Relaxed structures from a DFT study of RuCl adsorbed on Ru(0001)

They can include metastable forms and reference structures, such as a clean host or a free molecule. Learned potentials proposed many of the starting structures, and made any amorphous part.

A slab (ClRu65), relaxed in rev-vdW-DF2 with the first 32 atoms held:
66
Lattice="10.8425 0 0 -5.4212 9.3898 0 0 0 22.5" pbc="T T F"
Ru 0 1.565 6
Ru 2.711 1.565 6
Ru 5.421 1.565 6
Ru 8.132 1.565 6
Ru -1.355 3.912 6
Ru 1.355 3.912 6
Ru 4.066 3.912 6
Ru 6.777 3.912 6
Ru -2.711 6.26 6
Ru 0 6.26 6
Ru 2.711 6.26 6
Ru 5.421 6.26 6
Ru -4.066 8.607 6
Ru -1.355 8.607 6
Ru 1.355 8.607 6
Ru 4.066 8.607 6
Ru 1.355 0.783 8.138
Ru 4.066 0.783 8.138
Ru 6.777 0.783 8.138
Ru 9.487 0.783 8.138
Ru 0 3.13 8.138
Ru 2.711 3.13 8.138
Ru 5.421 3.13 8.138
Ru 8.132 3.13 8.138
Ru -1.355 5.477 8.138
Ru 1.355 5.477 8.138
Ru 4.066 5.477 8.138
Ru 6.777 5.477 8.138
Ru -2.711 7.825 8.138
Ru 0 7.825 8.138
Ru 2.711 7.825 8.138
Ru 5.421 7.825 8.138
Ru 0.007 1.561 10.265
Ru 2.714 1.566 10.267
Ru 5.428 1.561 10.267
Ru 8.136 1.563 10.265
Ru -1.351 3.91 10.265
Ru 1.361 3.91 10.262
Ru 4.077 3.913 10.28
Ru 6.778 3.912 10.281
Ru 5.426 6.25 10.28
Ru -2.704 6.256 10.267
Ru 0.004 6.255 10.266
Ru 2.717 6.256 10.265
Ru -4.066 8.604 10.267
Ru -1.352 8.605 10.265
Ru 1.361 8.607 10.266
Ru 4.071 8.604 10.262
Ru 4.061 0.783 12.333
Ru 6.782 0.778 12.336
Ru 2.731 3.143 12.341
Ru 5.422 3.119 12.332
Ru 8.121 3.136 12.342
Ru -1.349 5.475 12.336
Ru 1.353 5.478 12.332
Ru 4.064 5.479 12.334
Ru 6.787 5.482 12.332
Ru -2.714 7.829 12.333
Ru 0.004 7.823 12.325
Ru 2.709 7.827 12.332
Ru 5.42 7.801 12.34
Ru 1.461 0.721 12.385
Ru 9.38 0.715 12.387
Ru 0.005 3.256 12.387
Ru -0.002 1.567 14.077
Cl 0.022 1.555 16.294

A slab (ClRu65), relaxed in rev-vdW-DF2 with the first 32 atoms held:
66
Lattice="10.8425 0 0 -5.4212 9.3898 0 0 0 22.5" pbc="T T F"
Ru 0 1.565 6
Ru 2.711 1.565 6
Ru 5.421 1.565 6
Ru 8.132 1.565 6
Ru -1.355 3.912 6
Ru 1.355 3.912 6
Ru 4.066 3.912 6
Ru 6.777 3.912 6
Ru -2.711 6.26 6
Ru 0 6.26 6
Ru 2.711 6.26 6
Ru 5.421 6.26 6
Ru -4.066 8.607 6
Ru -1.355 8.607 6
Ru 1.355 8.607 6
Ru 4.066 8.607 6
Ru 1.355 0.783 8.138
Ru 4.066 0.783 8.138
Ru 6.777 0.783 8.138
Ru 9.487 0.783 8.138
Ru 0 3.13 8.138
Ru 2.711 3.13 8.138
Ru 5.421 3.13 8.138
Ru 8.132 3.13 8.138
Ru -1.355 5.477 8.138
Ru 1.355 5.477 8.138
Ru 4.066 5.477 8.138
Ru 6.777 5.477 8.138
Ru -2.711 7.825 8.138
Ru 0 7.825 8.138
Ru 2.711 7.825 8.138
Ru 5.421 7.825 8.138
Ru 0.016 1.565 10.279
Ru 2.711 1.565 10.282
Ru 5.42 1.562 10.271
Ru 8.148 1.564 10.253
Ru -1.351 3.91 10.255
Ru 1.364 3.899 10.279
Ru 4.071 3.909 10.266
Ru 6.776 3.909 10.268
Ru 0.009 6.247 10.252
Ru -2.708 6.262 10.268
Ru 2.707 6.263 10.273
Ru 5.423 6.259 10.266
Ru -4.061 8.605 10.266
Ru -1.353 8.611 10.27
Ru 1.364 8.602 10.268
Ru 4.061 8.609 10.273
Ru 1.34 0.774 12.331
Ru 9.511 0.791 12.338
Ru -0.009 3.135 12.331
Ru 2.711 3.147 12.331
Ru 8.128 3.123 12.327
Ru 5.44 3.151 12.335
Ru -1.351 5.485 12.327
Ru 1.36 5.452 12.338
Ru 4.054 5.496 12.337
Ru 6.778 5.476 12.327
Ru -2.72 7.798 12.335
Ru 5.399 7.826 12.337
Ru 4.06 0.786 12.405
Ru 6.812 0.95 12.359
Ru -0.128 7.711 12.359
Ru 2.813 7.766 12.419
Ru 1.125 8.739 14.037
Cl 4.509 0.527 14.839

A slab (ClRu65), relaxed in rev-vdW-DF2 with the first 32 atoms held:
66
Lattice="10.8425 0 0 -5.4212 9.3898 0 0 0 22.5" pbc="T T F"
Ru 0 1.565 6
Ru 2.711 1.565 6
Ru 5.421 1.565 6
Ru 8.132 1.565 6
Ru -1.355 3.912 6
Ru 1.355 3.912 6
Ru 4.066 3.912 6
Ru 6.777 3.912 6
Ru -2.711 6.26 6
Ru 0 6.26 6
Ru 2.711 6.26 6
Ru 5.421 6.26 6
Ru -4.066 8.607 6
Ru -1.355 8.607 6
Ru 1.355 8.607 6
Ru 4.066 8.607 6
Ru 1.355 0.783 8.138
Ru 4.066 0.783 8.138
Ru 6.777 0.783 8.138
Ru 9.487 0.783 8.138
Ru 0 3.13 8.138
Ru 2.711 3.13 8.138
Ru 5.421 3.13 8.138
Ru 8.132 3.13 8.138
Ru -1.355 5.477 8.138
Ru 1.355 5.477 8.138
Ru 4.066 5.477 8.138
Ru 6.777 5.477 8.138
Ru -2.711 7.825 8.138
Ru 0 7.825 8.138
Ru 2.711 7.825 8.138
Ru 5.421 7.825 8.138
Ru 0.002 1.568 10.262
Ru 2.72 1.563 10.261
Ru 5.421 1.565 10.265
Ru 8.139 1.567 10.262
Ru -1.349 3.906 10.264
Ru 1.353 3.919 10.252
Ru 4.072 3.912 10.291
Ru 6.79 3.92 10.252
Ru -2.7 6.265 10.275
Ru 0.003 6.261 10.276
Ru 2.726 6.251 10.284
Ru 5.417 6.252 10.281
Ru -4.062 8.6 10.272
Ru -1.349 8.603 10.272
Ru 1.364 8.6 10.272
Ru 4.071 8.604 10.259
Ru 1.346 0.783 12.33
Ru 6.784 0.787 12.329
Ru 9.49 0.777 12.324
Ru 0.01 3.127 12.335
Ru 8.123 3.132 12.334
Ru -1.355 5.464 12.329
Ru 1.315 5.491 12.33
Ru 6.825 5.496 12.328
Ru -2.713 7.832 12.33
Ru 0.011 7.835 12.329
Ru 2.706 7.837 12.325
Ru 5.431 7.838 12.325
Ru 4.065 0.795 12.365
Ru 2.567 3.038 12.386
Ru 5.563 3.046 12.384
Ru 4.069 5.585 12.447
Ru 4.067 3.539 14.103
Cl 4.06 5.73 14.912

A slab (ClRu65), relaxed in rev-vdW-DF2 with the first 32 atoms held:
66
Lattice="10.8425 0 0 -5.4212 9.3898 0 0 0 22.5" pbc="T T F"
Ru 0 1.565 6
Ru 2.711 1.565 6
Ru 5.421 1.565 6
Ru 8.132 1.565 6
Ru -1.355 3.912 6
Ru 1.355 3.912 6
Ru 4.066 3.912 6
Ru 6.777 3.912 6
Ru -2.711 6.26 6
Ru 0 6.26 6
Ru 2.711 6.26 6
Ru 5.421 6.26 6
Ru -4.066 8.607 6
Ru -1.355 8.607 6
Ru 1.355 8.607 6
Ru 4.066 8.607 6
Ru 1.355 0.783 8.138
Ru 4.066 0.783 8.138
Ru 6.777 0.783 8.138
Ru 9.487 0.783 8.138
Ru 0 3.13 8.138
Ru 2.711 3.13 8.138
Ru 5.421 3.13 8.138
Ru 8.132 3.13 8.138
Ru -1.355 5.477 8.138
Ru 1.355 5.477 8.138
Ru 4.066 5.477 8.138
Ru 6.777 5.477 8.138
Ru -2.711 7.825 8.138
Ru 0 7.825 8.138
Ru 2.711 7.825 8.138
Ru 5.421 7.825 8.138
Ru -4.052 8.606 10.248
Ru 0.009 1.561 10.262
Ru 2.714 1.563 10.261
Ru 5.425 1.551 10.28
Ru 8.134 1.566 10.271
Ru -1.351 3.909 10.264
Ru 1.365 3.912 10.263
Ru 4.075 3.895 10.257
Ru 6.78 3.916 10.268
Ru -2.712 6.263 10.282
Ru 0 6.253 10.268
Ru 2.713 6.261 10.258
Ru 5.43 6.265 10.282
Ru -1.342 8.611 10.277
Ru 1.364 8.606 10.277
Ru 4.079 8.597 10.267
Ru 1.348 0.77 12.334
Ru 4.055 0.788 12.329
Ru 6.794 0.763 12.328
Ru 9.498 0.787 12.329
Ru 0.012 3.125 12.321
Ru 2.697 3.135 12.329
Ru 8.157 3.123 12.324
Ru -1.359 5.479 12.325
Ru 1.348 5.471 12.332
Ru -2.685 7.846 12.33
Ru 0 7.813 12.33
Ru 5.435 3.099 12.365
Ru 3.906 5.397 12.365
Ru 6.86 5.44 12.421
Ru 2.728 7.826 12.362
Ru 5.428 7.989 12.403
Ru 5.107 6.383 14.092
Cl 6.327 4.207 14.502
